Relaxed surfaces of RbTlCa6Nb16O32 (P2)

Miller indices refer to the conventional cell with roughly a = 24.8 Å, b = 5.9 Å, c = 5.1 Å, beta = 91.9°. A slab's termination, or an adsorbate's site, needn't be the most stable one. Unless it was free, the lattice is the bulk crystal's, which may come from another functional.

A (221) slab (30 Ca, 80 Nb, 160 O, 5 Rb and 5 Tl atoms), relaxed in r2SCAN with the first 96 atoms held:
280
Lattice="11.7781 0 0 -2.4263 25.3405 0 0 0 27.8769" pbc="T T F"
Ca 7.671 19.089 11.728
Ca 2.746 5.858 11.752
O 4.105 4.085 11.912
O 7.039 4.089 11.893
O 10.021 4.142 11.945
O 1.145 4.158 11.874
O 0.18 17.343 11.873
O 9.028 17.339 11.894
O 3.157 17.412 11.935
O 6.059 17.422 11.861
Nb 8.521 2.673 12.443
Rb -0.304 12.335 12.381
Nb -1.3 15.926 12.442
Nb 1.661 15.931 12.423
Nb 4.621 15.927 12.449
Ca 4.385 25 12.403
Nb 2.621 2.668 12.468
Nb 5.562 2.669 12.462
Nb 11.479 2.668 12.466
Nb 7.539 15.921 12.455
Nb 4.007 8.61 12.945
Nb 6.943 8.61 12.934
Nb 9.862 8.609 12.938
Nb 0.086 21.865 12.922
Nb 3.006 21.865 12.925
Nb 5.964 21.86 12.948
Nb 8.923 21.863 12.929
Nb 1.043 8.601 12.963
Ca 7.674 24.873 12.988
O 4.464 20.391 13.445
O -0.452 7.127 13.455
O 8.425 7.105 13.527
O 2.524 7.19 13.516
O 5.457 7.195 13.493
Tl 3.305 12.09 13.51
O -1.399 20.448 13.478
O 1.561 20.375 13.516
O 7.446 20.444 13.498
Ca -0.04 18.676 13.636
Ca 6.813 5.443 13.661
O 8.495 1.013 13.795
O 2.611 1.072 13.839
O 1.645 14.377 13.825
O 4.598 14.369 13.841
O 7.537 14.367 13.838
O 5.593 0.997 13.867
O 11.458 1.067 13.862
O -1.29 14.394 13.862
O -0.44 9.624 14.019
O 2.515 9.624 14.036
O 5.461 9.628 14.03
O 8.417 9.594 14.039
O -1.401 22.926 14.015
O 7.447 22.921 14.038
O 4.465 22.996 14.01
O 1.563 22.98 14.082
Ca 10.097 5.319 14.239
Ca 3.244 18.55 14.214
O 1.632 16.883 14.347
O -0.322 3.545 14.398
O 2.611 3.549 14.379
O 5.594 3.603 14.431
O 8.496 3.618 14.36
O 4.601 16.799 14.38
O 7.531 16.803 14.359
O -1.27 16.873 14.421
Nb 1.135 2.13 14.948
Nb 4.094 2.133 14.929
Rb 7.047 11.795 14.867
Nb 0.193 15.387 14.935
Nb 3.111 15.382 14.941
Nb 6.051 15.386 14.928
Nb 9.012 15.391 14.909
Ca -0.042 24.461 14.889
Nb 7.052 2.128 14.952
Nb 9.972 2.129 14.955
Nb -0.42 8.07 15.431
Nb 2.515 8.071 15.42
Nb 5.435 8.069 15.424
Nb 8.394 8.062 15.449
Nb -1.421 21.326 15.411
Nb 1.537 21.321 15.434
Nb 4.496 21.324 15.415
Nb 7.437 21.325 15.409
Ca 3.246 24.334 15.474
O 6.899 6.587 15.941
O 0.037 19.851 15.932
O 3.998 6.566 16.013
O 1.03 6.656 15.98
O 9.875 6.65 16.002
Tl 10.656 11.55 15.996
O 8.912 19.836 16.003
O 3.019 19.904 15.984
O 5.952 19.909 15.965
Ca 2.385 4.904 16.148
Ca 7.311 18.136 16.123
O 8.381 10.397 6.974
Tl 0.132 13.782 7.938
Nb 4.008 9.534 7.999
Nb 6.926 9.636 8.006
Nb 0.085 22.838 8.042
Nb 3.007 22.836 8.045
Nb 6.028 22.82 8.033
Nb 8.974 22.834 8.029
Nb 1.114 9.556 8.064
Nb 9.858 9.672 8.059
Ca 7.023 0.717 8.291
O 2.562 8.142 8.494
O 5.521 8.083 8.478
O -0.414 8.291 8.475
O 8.405 8.26 8.518
O -1.337 21.331 8.513
O 1.546 21.442 8.53
O 7.507 21.424 8.485
O 4.52 21.514 8.469
O -0.475 10.745 8.818
Ca 8.888 19.607 8.845
Ca 3.99 6.358 8.901
O 2.548 10.647 8.931
O 5.5 10.67 8.911
O -1.266 15.498 8.926
O 7.449 23.975 8.936
O 8.482 2.116 9.021
O 11.462 2.126 9.022
O 5.621 2.203 8.972
O 1.615 15.363 8.991
O 4.621 15.392 9.038
O 7.6 15.522 8.987
O 1.586 23.985 8.966
O 4.525 23.959 9.03
O -1.353 24.059 9.043
O 2.682 2.164 9.052
Ca 7.325 6.358 9.289
Ca 0.442 19.564 9.309
O 5.599 4.761 9.446
O -1.279 18.013 9.429
O -0.327 4.552 9.513
O 8.539 4.594 9.528
O 1.659 17.806 9.489
O 4.586 17.785 9.488
O 2.696 4.708 9.616
O 7.622 17.981 9.6
Tl 7.937 13.238 9.846
Nb 1.162 3.234 9.936
Nb 9.995 3.202 9.945
Rb 4.104 12.854 9.948
Nb 3.111 16.413 9.884
Nb 6.049 16.459 9.87
Nb 9.073 16.514 9.924
Ca 11.241 0.201 9.952
Nb 4.129 3.243 9.977
Nb 7.058 3.263 9.997
Nb 0.192 16.464 9.955
Ca 2.824 0.203 10.21
Nb 4.519 22.38 10.423
Nb 7.428 22.37 10.446
Nb -0.424 9.137 10.458
Nb 2.525 9.105 10.461
Nb 5.5 9.129 10.467
Nb 8.432 9.174 10.488
Nb -1.375 22.388 10.452
Nb 1.583 22.393 10.468
O 1.065 7.645 11.037
O 3.999 7.651 10.962
O 6.968 7.731 11.005
O 9.873 7.737 10.98
O 5.998 20.914 11.037
O 8.904 20.932 10.958
O 0.101 20.994 11.015
O 3.024 20.985 11.003
Ca -0.549 5.96 11.143
Ca 4.383 19.18 11.125
O 1.162 1.581 11.309
O 0.173 14.928 11.347
O 6.096 14.949 11.31
O 9.009 14.929 11.312
O 10.017 1.544 11.393
O 4.112 1.633 11.366
O 7.03 1.629 11.353
O 3.141 14.954 11.357
O 1.064 10.134 11.504
O 3.993 10.155 11.485
O 6.954 10.174 11.511
O 9.901 10.182 11.515
O 0.097 23.469 11.492
O 3.042 23.457 11.515
O 8.886 23.511 11.496
O 5.997 23.507 11.573
O 4.061 0.486 16.304
O 1.172 0.482 16.381
O 7.016 0.537 16.362
O 9.96 0.525 16.385
O 0.16 13.823 16.367
O 3.117 13.812 16.373
O 8.989 13.847 16.367
O 6.065 13.87 16.397
O 6.907 9.062 16.526
O 9.875 9.074 16.538
O 3.028 22.367 16.518
O 5.947 22.364 16.508
O 0.04 22.452 16.482
O 3.979 9.015 16.556
O 1.047 9.065 16.551
O 8.896 22.415 16.566
Ca 5.662 4.803 16.736
Ca -1.171 18.037 16.734
O 4.059 3.078 16.84
O 8.982 16.356 16.832
O 7.033 3.009 16.873
O 9.957 2.999 16.859
O 1.154 3.06 16.917
O 0.192 16.258 16.871
O 3.095 16.257 16.858
O 6.062 16.355 16.918
Nb 2.629 1.624 17.431
Nb 8.475 1.602 17.408
Nb 11.433 1.606 17.425
Nb 1.628 14.837 17.409
Nb -1.315 14.877 17.429
Nb 4.58 14.874 17.407
Nb 7.542 14.901 17.431
Nb 5.539 1.613 17.455
Rb 2.701 11.109 17.729
Ca 7.234 23.795 17.665
Nb 9.858 7.542 17.938
Nb 3 20.748 17.879
Nb 0.063 20.8 17.931
Nb 5.931 20.76 17.898
Nb 8.897 20.765 17.94
Ca -1.182 23.798 17.925
Nb 0.993 7.52 17.962
Nb 3.995 7.512 17.997
Nb 6.947 7.515 17.968
O 2.437 6.011 18.255
O 7.365 19.292 18.262
O -0.435 5.983 18.438
O 5.457 6.176 18.395
O 8.408 6.17 18.387
O 4.465 19.248 18.433
O -1.392 19.447 18.364
O 1.519 19.416 18.352
Tl 6.559 10.666 18.478
Ca 9.641 4.425 18.566
Ca 2.75 17.672 18.551
O 5.534 0.037 18.849
O 7.377 21.837 18.825
O 8.985 25.278 18.835
O 2.608 0.022 18.944
O 8.473 0.012 18.912
O 2.485 8.446 18.873
O -0.449 8.47 18.932
O 5.45 8.575 18.867
O 8.385 8.628 18.859
O 4.438 21.807 18.903
O -1.405 21.873 18.856
O 1.576 21.894 18.853
Ca 1.172 4.398 19.025
O 1.619 13.334 19.012
O 4.571 13.348 18.951
O 10.449 13.34 19.035
O 7.549 13.392 19.02
Ca 6.076 17.66 18.99
O 8.513 2.555 19.346
O 5.538 2.481 19.409
O 2.551 2.573 19.39
O 11.396 2.668 19.361
O -1.299 15.806 19.381
O 1.656 15.827 19.386
O 4.541 15.914 19.405
O 7.467 15.874 19.439
Ca 3.035 23.285 19.602
Nb 1.084 1.165 19.848
Nb 4.029 1.177 19.845
Nb 7.052 1.161 19.832
Nb 9.974 1.16 19.835
Nb 0.157 14.482 19.846
Rb 10.06 10.573 19.899
Nb 3.118 14.449 19.859
Nb 6.02 14.454 19.866
Nb 8.99 14.523 19.859

A (22-1) slab (30 Ca, 80 Nb, 160 O, 5 Rb and 5 Tl atoms), relaxed in r2SCAN with the first 92 atoms held:
280
Lattice="11.7781 0 0 3.4216 25.2254 0 0 0 28.0515" pbc="T T F"
Ca 10.1 0.419 11.823
O 3.998 8.075 11.83
O 9.875 8.149 11.787
O 8.495 2.098 11.981
O 2.611 2.17 11.998
O 11.458 2.174 12.021
O 5.593 2.112 12.053
Tl 6.229 13.134 12.347
Nb 11.936 16.72 12.332
Nb 3.117 16.726 12.357
Nb 6.035 16.724 12.365
Nb 8.975 16.723 12.351
Ca 10.235 19.721 12.364
Nb 1.135 3.579 12.6
Nb 4.094 3.574 12.581
Nb 7.052 3.579 12.604
Nb 9.972 3.581 12.607
Ca 2.385 6.601 12.609
Ca 13.519 19.833 12.945
Nb 5.933 22.854 12.948
Nb 8.854 22.856 12.951
Nb 11.812 22.86 12.974
Nb 14.771 22.855 12.955
Ca 5.67 6.714 13.189
Nb 3.967 9.713 13.22
Nb 6.931 9.713 13.2
Nb 9.866 9.709 13.189
Nb 12.786 9.709 13.193
O 4.447 24.26 13.534
O 10.313 24.322 13.502
O 7.411 24.336 13.574
O 13.295 24.265 13.557
Ca 2.384 0.79 13.733
Rb 9.971 13.398 13.71
O 11.907 18.353 13.724
O 11.341 11.049 13.817
O 2.484 11.068 13.787
O 5.439 11.075 13.803
O 8.385 11.077 13.796
O 3.097 18.289 13.787
O 6.028 18.285 13.767
O 9.005 18.373 13.796
O 7.029 5.147 14.035
O 9.962 5.143 14.015
O 1.167 5.213 14.042
O 4.069 5.199 13.971
O 10.312 21.706 14.01
O 4.449 21.772 14.018
O 13.294 21.775 14.037
O 7.409 21.72 14.082
O 6.033 15.841 14.248
O 11.92 15.844 14.232
Ca 5.673 0.904 14.32
O 2.472 8.551 14.253
O 5.448 8.633 14.284
O 8.381 8.629 14.261
O 11.349 8.56 14.327
O 3.095 15.844 14.25
O 8.985 15.875 14.26
O 4.068 2.583 14.478
O 7.031 2.659 14.519
O 9.962 2.654 14.495
O 1.166 2.597 14.551
Tl 13.58 13.618 14.845
Nb 4.548 17.207 14.848
Nb 7.509 17.204 14.829
Nb 10.468 17.211 14.855
Nb 13.386 17.208 14.862
Ca 5.808 20.205 14.862
Nb 2.625 4.063 15.102
Nb 5.545 4.065 15.104
Nb 8.486 4.064 15.098
Nb 11.445 4.059 15.079
Ca 9.737 7.085 15.106
Ca 9.091 20.317 15.443
Nb 4.427 23.34 15.448
Nb 13.284 23.339 15.446
Nb 7.385 23.345 15.471
Nb 10.343 23.34 15.452
Ca 1.243 7.198 15.686
Nb 2.504 10.197 15.697
Nb 5.439 10.194 15.687
Nb 8.359 10.194 15.691
Nb 11.318 10.197 15.717
O 11.798 24.745 16.031
O 5.886 24.807 15.999
O 8.867 24.749 16.055
O 14.762 24.821 16.072
Ca 9.735 1.274 16.23
Rb 5.544 13.883 16.208
O 7.48 18.838 16.222
O 13.379 18.769 16.264
Nb 3.043 21.996 8.035
Nb 5.934 21.984 8.047
Nb 11.877 22.011 8.041
Nb 8.859 21.987 8.051
Ca 10.454 18.756 8.24
Nb 4.037 8.847 8.285
Nb 6.953 8.777 8.269
Nb 9.862 8.781 8.283
Nb 12.779 8.84 8.29
Ca 2.595 5.6 8.455
O 10.367 23.305 8.508
O 13.357 23.399 8.522
O 4.512 23.487 8.549
O 7.398 23.368 8.56
O 2.52 10.134 8.68
O 8.408 10.125 8.746
O 11.317 10.147 8.738
O 5.502 10.155 8.742
Rb 7.024 12.57 8.684
O 3.077 17.33 8.894
O 9.032 17.282 8.874
O 11.889 17.316 8.912
O 7.434 20.821 8.949
O 13.3 20.836 8.917
Ca 14.742 25.205 8.934
O 6.075 17.318 8.994
O 4.491 20.754 9.021
O 10.377 20.848 9.006
O 1.192 4.118 9.118
O 5.44 7.64 9.148
O 4.053 4.202 9.17
O 7.033 4.199 9.175
O 10.032 4.168 9.212
O 8.43 7.573 9.242
O 2.515 7.701 9.191
O 11.369 7.652 9.174
O 8.978 14.827 9.326
O 3.095 14.926 9.313
O 6.051 14.904 9.425
O 11.947 14.866 9.383
Ca 6.284 25.211 9.365
O 1.156 1.552 9.541
O 4.108 1.715 9.629
O 7.024 1.762 9.605
O 10.041 1.601 9.712
Tl 10.638 12.784 9.673
Nb 4.523 16.163 9.745
Nb 7.573 16.167 9.777
Nb 13.38 16.209 9.79
Nb 10.462 16.152 9.862
Ca 2.893 19.224 9.903
Nb 2.63 3.042 10.125
Nb 5.567 3.102 10.072
Nb 8.511 3.076 10.063
Nb 11.476 3.064 10.106
Ca 6.825 6.099 10.171
Ca 6.241 19.232 10.175
Ca 10.181 6.115 10.441
Nb 10.367 22.393 10.439
Nb 4.473 22.388 10.467
Nb 7.431 22.377 10.483
Nb 13.277 22.406 10.461
Nb 2.513 9.246 10.696
Nb 5.44 9.238 10.72
Nb 8.404 9.232 10.727
Nb 11.347 9.258 10.724
Rb 2.569 12.904 11.017
O 8.868 23.773 11.047
O 14.753 23.837 11.006
O 5.95 23.769 11.06
O 11.848 23.852 11.084
Ca 6.805 0.332 11.197
O 4.575 17.829 11.203
O 3.993 10.574 11.31
O 6.917 10.584 11.276
O 9.861 10.592 11.299
O 12.813 10.599 11.293
O 7.507 17.761 11.263
O 10.443 17.786 11.252
O 13.432 17.89 11.302
O 2.603 4.641 11.516
O 11.465 4.638 11.531
O 8.512 4.692 11.476
O 2.957 21.247 11.485
O 5.944 21.287 11.485
O 8.891 21.296 11.508
O 5.587 4.719 11.557
O 11.845 21.251 11.561
O 6.899 8.067 11.74
O 12.812 8.146 11.736
O 4.584 15.386 11.683
O 7.494 15.373 11.726
O 13.422 15.408 11.721
O 10.456 15.351 11.766
O 3.973 11.55 16.313
O 9.828 11.531 16.326
O 12.79 11.572 16.297
O 10.438 18.775 16.315
O 4.581 18.854 16.315
O 6.915 11.516 16.365
O 2.587 5.621 16.545
O 11.412 5.668 16.492
O 5.89 22.197 16.496
O 8.875 22.276 16.537
O 11.793 22.28 16.522
O 5.534 5.63 16.567
O 8.522 5.671 16.567
O 14.745 22.227 16.577
O 7.489 16.318 16.726
O 10.456 16.325 16.749
O 9.828 9.035 16.752
O 3.957 9.134 16.772
O 6.912 9.064 16.838
O 12.808 9.14 16.805
O 13.382 16.322 16.751
O 4.544 16.352 16.751
Ca 1.251 1.359 16.857
O 2.61 3.143 17.004
O 5.528 3.148 16.992
O 8.503 3.081 17.046
O 11.408 3.065 16.968
Nb 3.071 17.681 17.32
Nb 6.035 17.663 17.328
Nb 8.962 17.653 17.348
Nb 11.905 17.673 17.325
Tl 9.143 13.937 17.474
Nb 1.111 4.522 17.613
Nb 4.047 4.538 17.57
Nb 7.005 4.529 17.585
Nb 9.979 4.511 17.591
Ca 13.08 20.805 17.617
Ca 5.239 7.672 17.861
Ca 4.671 20.803 17.904
Nb 8.848 23.875 17.927
Nb 11.781 23.854 17.946
Nb 5.91 23.813 17.979
Nb 14.745 23.84 17.989
Ca 8.584 7.688 18.139
Nb 3.919 10.707 18.234
Nb 12.792 10.785 18.198
O 9.794 0.091 18.341
Nb 6.931 10.712 18.284
Nb 9.885 10.698 18.26
O 4.454 25.153 18.449
O 7.37 25.199 18.426
O 6.901 0.139 18.512
Rb 12.759 14.323 18.588
Ca 5.194 1.705 18.686
O 8.381 11.989 18.733
O 2.547 12.09 18.74
O 5.415 12.052 18.677
O 11.291 12.052 18.667
O 3.06 19.317 18.827
O 13.224 22.749 18.842
O 6.027 19.232 18.929
O 8.943 19.191 18.878
O 11.885 19.265 18.884
O 4.445 22.715 18.876
O 7.422 22.71 18.88
O 10.286 22.797 18.933
O 1.102 6.063 19.042
O 6.986 6.164 19.029
Ca 8.514 1.712 19.119
O 4.044 6.095 19.102
O 9.957 6.081 19.134
O 5.403 9.591 19.069
O 8.395 9.586 19.145
O 11.375 9.603 19.139
O 2.446 9.632 19.158
O 3.044 16.749 19.272
O 5.98 16.711 19.268
O 11.924 16.772 19.306
O 8.975 16.753 19.367
O 6.966 3.43 19.503
O 4.081 3.547 19.492
O 9.899 3.518 19.53
O 1.111 3.61 19.544
Ca 8.88 21.307 19.574
Ca 12.811 8.155 19.787
Nb 7.433 18.01 19.765
Nb 4.519 18.061 19.773
Nb 10.47 18.072 19.763
Nb 13.395 18.118 19.768
Nb 2.62 4.927 20.001
Nb 5.544 4.933 20.005
Nb 8.435 4.922 20.017
Nb 11.38 4.905 20.011
Tl 4.321 13.642 19.985

A (12-1) slab (30 Ca, 80 Nb, 160 O, 5 Rb and 5 Tl atoms), relaxed in r2SCAN with the first 122 atoms held:
280
Lattice="11.7781 0 0 -3.9295 24.8669 0 0 0 29.9063" pbc="T T F"
O -2.904 23.518 12.288
O 5.944 23.52 12.312
O 0.059 23.589 12.336
O 2.962 23.583 12.263
Tl 6.229 12.798 12.523
O 2.961 20.928 12.506
O -2.902 20.993 12.52
O 5.943 20.995 12.54
O 0.058 20.935 12.578
Ca 2.384 0.377 12.662
Ca 5.67 6.326 12.716
Nb 0.158 16.367 12.868
Nb 3.117 16.371 12.894
Nb 6.035 16.367 12.902
Nb 8.975 16.368 12.888
Nb 1.008 9.305 13.022
Nb 3.967 9.306 13.048
Nb 6.931 9.308 13.028
Nb 9.866 9.306 13.017
Ca -1.543 19.349 13.202
Ca 5.673 0.431 13.258
O 4.069 4.74 13.342
O 1.167 4.747 13.415
O 7.029 4.682 13.4
O 9.962 4.68 13.381
O 4.068 2.086 13.584
O 7.031 2.157 13.632
O 9.962 2.155 13.608
O 1.166 2.092 13.658
O 2.484 10.598 13.749
O -0.437 10.575 13.776
O 5.439 10.603 13.765
O 8.385 10.605 13.758
Ca 1.74 19.402 13.791
Rb -1.807 12.924 13.906
O -0.43 8.048 14.034
O 2.472 8.047 13.96
O 5.448 8.125 13.999
O 8.381 8.124 13.976
Nb -2.925 22.41 14.1
Nb 0.033 22.412 14.124
Nb 2.992 22.409 14.104
Nb 5.933 22.408 14.098
Nb -0.333 3.494 14.33
Nb 8.486 3.497 14.349
Nb 2.625 3.496 14.353
Nb 5.545 3.498 14.356
O 0.129 17.852 14.418
O 3.097 17.782 14.474
O 6.028 17.78 14.453
O -2.773 17.865 14.491
Ca 9.737 6.503 14.661
O 0.142 15.305 14.671
O 3.095 15.303 14.689
O 6.033 15.3 14.687
O 8.985 15.333 14.702
O 4.447 23.749 14.822
O -1.465 23.814 14.796
O 1.516 23.751 14.845
O 7.411 23.82 14.87
O -1.466 21.159 15.039
Tl 1.802 13.029 15.057
O 1.516 21.226 15.073
O 4.449 21.224 15.053
O 7.409 21.166 15.112
Ca 9.735 0.608 15.196
Ca 1.243 6.557 15.249
Nb -1.31 16.602 15.428
Nb 1.608 16.598 15.435
Nb 4.548 16.599 15.421
Nb 7.509 16.598 15.402
Nb -0.46 9.537 15.581
Nb 2.504 9.539 15.562
Nb 5.439 9.537 15.551
Nb 8.359 9.536 15.555
Ca 5.808 19.58 15.736
Ca 1.246 0.662 15.792
O 2.602 4.913 15.934
O 5.535 4.911 15.914
O -0.358 4.971 15.876
O 8.518 4.978 15.948
O -0.359 2.317 16.118
O 5.535 2.386 16.142
O 8.517 2.323 16.191
O 2.604 2.388 16.166
O 1.012 10.834 16.299
O 3.958 10.836 16.292
O 6.914 10.806 16.31
O 9.835 10.829 16.283
Ca -2.687 19.634 16.325
Rb 5.544 13.155 16.44
O 9.823 8.278 16.493
O 1.021 8.356 16.532
O 3.954 8.355 16.509
O 6.922 8.279 16.568
Nb -1.435 22.64 16.638
Nb 1.506 22.639 16.632
Nb 4.427 22.641 16.634
Nb 7.385 22.643 16.657
Nb 1.118 3.729 16.889
Nb 4.059 3.728 16.883
Nb 7.018 3.725 16.863
Nb 9.976 3.727 16.887
O -1.33 18.013 17.008
O 1.601 18.011 16.987
O 4.578 18.096 17.025
O 7.48 18.083 16.951
Ca 5.309 6.734 17.195
O -1.332 15.534 17.223
O 1.606 15.531 17.221
O 7.493 15.536 17.205
O 4.558 15.564 17.235
O 5.886 24.045 17.33
O -2.911 23.982 17.379
O 0.02 23.98 17.355
O 2.983 24.051 17.403
Tl 9.153 13.26 17.591
O 2.982 21.397 17.645
O 5.885 21.39 17.573
O -2.911 21.457 17.607
O 0.022 21.455 17.587
Ca 5.308 0.839 17.729
Nb 6.959 8.702 8.037
Nb 1.061 8.728 8.076
Nb 4.005 8.705 8.073
Nb 9.861 8.73 8.056
O -0.434 10.036 8.526
O 2.539 10.028 8.531
O 5.489 10.016 8.558
O 8.402 10.039 8.586
O 8.443 7.445 8.922
O 5.509 7.496 8.874
O -0.45 7.552 8.896
O 2.516 7.583 8.875
Rb 6.945 12.484 8.873
Ca -1.325 18.769 9.06
Nb -2.927 22.026 9.148
Nb 0.097 22.045 9.139
Nb 3.041 22.033 9.137
Nb 5.927 22.026 9.148
O 0.11 17.244 9.516
O 9.031 17.219 9.478
O 3.075 17.285 9.508
Tl -1.137 12.683 9.607
O 6.076 17.268 9.611
O 8.979 14.734 9.71
O 3.095 14.849 9.701
O -1.413 23.287 9.728
Ca 6.902 5.921 9.848
O 0.169 14.76 9.774
O 6.05 14.815 9.799
O 1.577 23.382 9.757
O 7.39 23.356 9.793
O 4.506 23.475 9.797
O 1.519 20.787 9.898
O 7.427 20.778 9.931
O 4.493 20.698 9.997
O -1.409 20.795 9.985
Nb 4.525 16.046 10.245
Ca 10.225 6.037 10.258
Nb 7.57 16.039 10.276
Nb 1.604 16.078 10.294
Ca 6.889 0.273 10.355
Nb -1.318 16.002 10.36
Nb 2.52 9.038 10.493
Nb 5.442 9.016 10.499
Nb 8.404 9.043 10.513
Nb -0.421 9.083 10.502
Ca 2.897 19.076 10.7
Ca 10.203 0.252 10.78
O 8.512 4.512 10.834
O -0.333 4.439 10.999
O 2.616 4.422 10.991
O 5.631 4.523 11.003
Ca 6.236 19.068 10.979
O 8.503 1.845 11.081
O 11.44 1.948 11.228
O 2.618 1.966 11.216
O 4 10.315 11.196
O 6.913 10.333 11.163
O 1.045 10.356 11.185
O 9.862 10.359 11.189
Rb 2.563 12.679 11.227
O 5.63 1.859 11.254
O 6.921 7.78 11.424
O 1.014 7.886 11.436
O 4.002 7.8 11.506
O 9.887 7.886 11.454
Nb -1.416 22.191 11.559
Nb 1.495 22.195 11.587
Nb 4.469 22.183 11.596
Nb 7.425 22.179 11.607
Nb 1.146 3.258 11.797
Nb 4.071 3.258 11.781
Nb 7.06 3.262 11.834
Nb 9.988 3.262 11.822
O -1.336 17.53 11.886
O 7.51 17.5 11.903
O 4.573 17.577 11.853
O 1.65 17.625 11.955
Ca 2.378 6.254 12.129
O 1.645 15.114 12.142
O 4.583 15.096 12.102
O 7.494 15.079 12.144
O -1.323 15.057 12.186
Ca 8.591 6.833 17.809
Nb 0.129 16.817 17.929
Nb 3.075 16.826 17.926
Nb 6.036 16.816 17.934
Nb 8.963 16.813 17.953
Nb 3.921 9.733 18.095
Nb 1.023 9.798 18.116
Nb 9.879 9.844 18.138
Nb 6.911 9.807 18.156
Ca 8.604 0.871 18.369
O 6.979 5.192 18.407
O 1.11 5.135 18.45
O 9.951 5.144 18.456
O 4.079 5.202 18.49
Ca 1.309 19.9 18.54
O 8.348 11.083 18.647
O 1.105 2.633 18.689
O 4.079 2.568 18.734
O 6.98 2.567 18.652
O 9.955 2.635 18.697
O -0.447 11.083 18.668
O 2.54 11.016 18.828
O 5.38 11.005 18.778
Rb 1.005 13.333 18.811
Ca 4.662 19.876 18.822
O 5.363 8.441 18.894
O -0.445 8.621 18.92
O 8.38 8.668 18.927
O 2.491 8.448 19.058
Nb -2.929 22.937 19.154
Nb 0.004 22.907 19.17
Nb 2.969 22.884 19.21
Nb 5.911 22.863 19.201
Nb -0.382 3.967 19.391
Nb 2.58 3.961 19.394
Nb 5.549 3.962 19.412
Nb 8.461 3.968 19.419
O -2.828 18.18 19.63
O 0.11 18.24 19.641
O 3.058 18.299 19.591
Ca 0.759 7.006 19.653
O 6.028 18.215 19.685
O 1.433 24.329 19.71
O 0.146 15.711 19.799
O 3.049 15.698 19.772
O 5.986 15.673 19.768
O 8.973 15.699 19.843
O 4.453 24.149 19.801
O 7.372 24.21 19.779
O -1.456 24.37 19.888
O 1.446 21.718 19.953
O 4.446 21.681 19.986
O 7.425 21.687 19.992
O -1.49 21.765 20.047
Ca 4.105 7.076 20.089
Tl 4.247 12.488 20.173
Ca 0.752 1.046 20.253
Nb 7.439 16.916 20.394
Nb -1.306 16.965 20.394
Nb 1.615 17.006 20.403
Nb 4.523 16.959 20.405
Ca -2.894 20.216 20.528
Ca 4.103 1.03 20.65
O -0.345 5.417 20.978
O 5.475 5.417 21.02
O 8.453 5.367 21.011
O 2.549 5.52 20.959
O 2.545 2.723 21.225
O -0.351 2.848 21.23
O 8.459 2.897 21.248
O 5.475 2.832 21.262
Nb 1.121 4.199 21.828
Nb 3.998 4.191 21.842
Nb 6.988 4.192 21.821
Nb 9.932 4.202 21.813
